Relaxed point defects in S6CH4 (R3)

Each is one defect in a periodic cell, named by the atoms that it adds and removes. Nearby atoms may have rearranged, and its site needn't be the most stable one. Unless it was free, the lattice is the bulk crystal's, which may come from another functional.

P in place of one S atom (C5H20PS29, charge +1), loosely relaxed in r2SCAN+rVV10:
55
Lattice="-6.2547 -3.6112 7.2896 0 7.2223 7.2896 -6.2547 3.6112 -7.2896" pbc="T T T"
H -6.35 3.518 -6.136
H -5.495 3.427 -3.293
H -6.87 4.563 -3.313
H -7.16 2.815 -3.135
C -6.486 3.637 -2.882
H -6.416 3.742 -1.796
S -7.279 0.989 -0.609
S -8.626 6.336 -0.377
C -6.357 10.695 0.061
S -3.69 0.739 0.193
S -10.267 2.625 0.326
S -4.901 7.354 0.278
P -7.245 -0.344 1.038
H -6.949 3.251 1.068
H -5.222 3.705 1.147
H -6.486 4.949 1.286
C -6.222 3.92 1.532
S -5.067 0.481 1.736
S -10.052 4.109 1.733
S -3.737 6.456 1.729
S -8.236 0.851 2.44
S -2.506 2.786 2.535
S -7.576 7.599 2.5
H -6.236 3.78 2.617
S -4.073 -0.77 3.136
S -3.44 7.908 3.141
S -11.343 3.521 3.227
S -2.699 4.226 3.999
S -8.239 6.352 4.012
S -7.409 -0.123 4.096
S -4.922 7.544 4.512
S -3.89 0.481 4.715
S -10.146 2.682 4.664
S -8.897 -0.705 5.381
S -1.324 3.739 5.457
S -8.871 7.549 5.539
H -6.881 2.859 5.597
H -5.188 3.42 5.667
H -6.523 4.602 5.679
C -6.206 3.611 6.014
S -9.86 4.183 6.049
S -4.023 6.523 6.066
S -5.224 -0.201 6.172
H -6.74 -2.809 6.948
S -8.883 0.707 6.893
H -0.735 6.259 7.017
H -11.593 6.923 6.989
H -6.239 3.561 7.106
S -7.593 0.01 8.347
S -2.805 4.112 8.371
H -6.58 4.307 9.813
H -6.795 2.542 9.913
H -5.159 3.244 9.988
C -6.204 3.388 10.27
H -6.289 3.464 11.357

P in place of one S atom (C5H20PS29, atomic moments summing to 0.5 μB), loosely relaxed in r2SCAN+rVV10:
55
Lattice="-6.2547 -3.6112 7.2896 0 7.2223 7.2896 -6.2547 3.6112 -7.2896" pbc="T T T"
H -6.293 3.582 -6.163
H -5.352 3.43 -3.253
H -6.75 4.535 -3.313
H -7.009 2.782 -3.14
C -6.359 3.617 -2.872
H -6.323 3.72 -1.785
S -7.553 0.445 -0.51
C -6.287 10.774 0.034
S -3.7 0.686 0.319
S -10.133 2.804 0.313
S -4.946 7.331 0.301
H -6.953 3.082 1.092
H -5.237 3.563 1.152
H -6.514 4.799 1.273
C -6.237 3.777 1.534
S -5.031 0.036 1.749
S -9.97 4.262 1.751
S -3.768 6.499 1.774
S -8.566 0.773 2.482
S -2.464 2.844 2.49
S -7.487 7.428 2.464
H -6.244 3.664 2.622
S -3.871 -0.804 3.221
S -11.254 3.626 3.234
S -3.636 7.947 3.222
S -2.6 4.291 3.949
S -8.527 6.367 3.897
S -7.486 -0.114 4.013
S -3.756 0.635 4.689
S -10.037 2.821 4.68
S -4.981 7.338 4.657
S -9.025 7.726 5.331
S -8.826 -0.743 5.427
S -1.247 3.73 5.398
H -6.888 2.888 5.576
H -5.207 3.473 5.668
H -6.556 4.637 5.668
C -6.231 3.649 6.001
S -5.074 0.011 6.148
S -9.886 4.287 6.121
S -3.827 6.483 6.129
S -2.387 2.821 6.85
H -6.671 -2.727 6.93
S -8.826 0.735 6.874
H -0.661 6.342 6.977
H -11.52 7.01 6.968
H -6.274 3.599 7.092
S -7.524 0.07 8.322
S -2.618 4.261 8.304
P -8.44 6.504 8.29
H -6.788 2.654 9.907
H -6.542 4.418 9.855
H -5.142 3.326 10.016
C -6.187 3.481 10.289
H -6.28 3.527 11.378

P in place of one S atom (C11H44PS65, charge -1), relaxed in r2SCAN+rVV10:
121
Lattice="-12.5094 0 4.3737 6.2547 -10.8335 4.3737 0 7.2223 11.6633" pbc="T T T"
C 0.003 -0.002 0.123
H 0.001 -0.002 1.216
S -3.803 -0.711 3.158
S 3.643 -6.581 3.925
S -2.411 -4.339 3.935
S -7.485 0.121 3.932
H -0.644 -0.79 4.131
H -11.489 -0.164 4.134
H 1.025 -0.157 4.129
H -0.361 0.967 4.13
C 0.009 0.006 4.493
S 1.242 -3.545 4.649
S -3.721 0.677 4.631
S -2.595 -2.881 5.415
S -8.639 -0.791 5.376
H -0.65 -8.022 5.591
H 1.014 -7.385 5.591
H -0.371 -6.26 5.59
H 0.002 0.005 5.586
C -0.003 -7.221 5.954
S -3.674 -6.53 6.139
S 2.433 -4.388 6.105
S -5.021 -0.066 6.132
S 3.856 -8.031 6.847
S -1.235 -3.51 6.842
S -8.845 0.63 6.845
S -2.397 2.793 6.845
H -0.002 -7.222 7.047
H -6.926 -4.447 7.033
H -5.256 -3.806 7.032
H -6.632 -2.684 7.031
C -6.273 -3.649 7.394
S -4.998 -7.139 7.589
S -9.944 -2.938 7.566
S 2.57 -2.939 7.559
P -3.752 -0.887 7.567
S 3.647 -6.583 8.299
S -2.378 -4.365 8.306
S -7.475 0.064 8.291
S -2.612 4.253 8.289
H -6.619 -9.874 8.506
H -6.268 -3.643 8.488
H -0.624 -0.792 8.482
H 1.047 -0.153 8.494
H -0.346 0.963 8.5
C 0.028 0 8.855
S -3.811 -7.987 9.041
S 1.245 -3.546 9.012
S -3.582 0.621 8.995
S -10.064 2.84 9.028
S -2.588 -2.885 9.739
S -7.512 -7.113 9.761
S 4.996 -7.118 9.762
S -8.639 -0.805 9.751
S -1.266 3.723 9.754
H 0.02 -0.01 9.948
H -0.643 -8.044 9.97
H 1.017 -7.409 9.97
H -0.366 -6.28 9.968
H -6.899 2.793 9.959
H -5.236 3.423 9.958
H -6.618 4.555 9.958
C 0.002 -7.241 10.332
C -6.251 3.593 10.322
S -3.679 -6.537 10.495
S 2.441 -4.388 10.464
S -4.976 0.097 10.496
S -9.932 4.288 10.484
S -1.246 -3.469 11.216
S -8.844 0.639 11.205
S -2.422 2.838 11.215
H 0.003 -7.243 11.425
H -6.894 -4.416 11.418
H -5.229 -3.776 11.417
H -6.61 -2.654 11.416
H -6.251 3.592 11.415
H -0.647 6.422 11.423
C -6.246 -3.616 11.782
S -5 -7.149 11.948
S 2.57 -2.936 11.914
S -11.258 3.684 11.938
S 1.243 3.684 11.938
S -3.852 -0.734 11.972
S -2.389 -4.372 12.667
S -7.484 0.102 12.661
S -2.611 4.297 12.662
H -6.245 -3.616 12.875
H -0.647 -0.79 12.88
H 1.02 -0.156 12.88
H -0.365 0.969 12.881
C 0.004 0.007 13.245
S 1.247 -3.549 13.363
S -3.67 0.708 13.441
S -10.074 2.84 13.399
S 2.428 2.838 13.398
S -2.608 -2.941 14.133
S -8.633 -0.794 14.123
S 3.867 -0.793 14.126
S -1.267 3.759 14.133
H 0.003 0.008 14.338
H -6.908 2.807 14.329
H -5.243 3.446 14.333
H -6.626 4.568 14.331
C -6.26 3.606 14.695
S 2.442 -4.374 14.823
S -4.994 0.111 14.894
S -9.939 4.286 14.857
S -1.247 -3.484 15.59
S -8.856 0.645 15.58
H -6.9 -4.414 15.795
H -5.234 -3.777 15.796
H -6.617 -2.653 15.794
H -6.259 3.609 15.788
C -6.251 -3.615 16.159
S 2.549 -2.916 16.268
S -3.818 -0.752 16.346
S -2.382 -4.398 17.047
S -7.501 0.12 17.045
H -6.252 -3.615 17.252
S 1.233 -3.529 17.722
S -2.598 -2.963 18.511
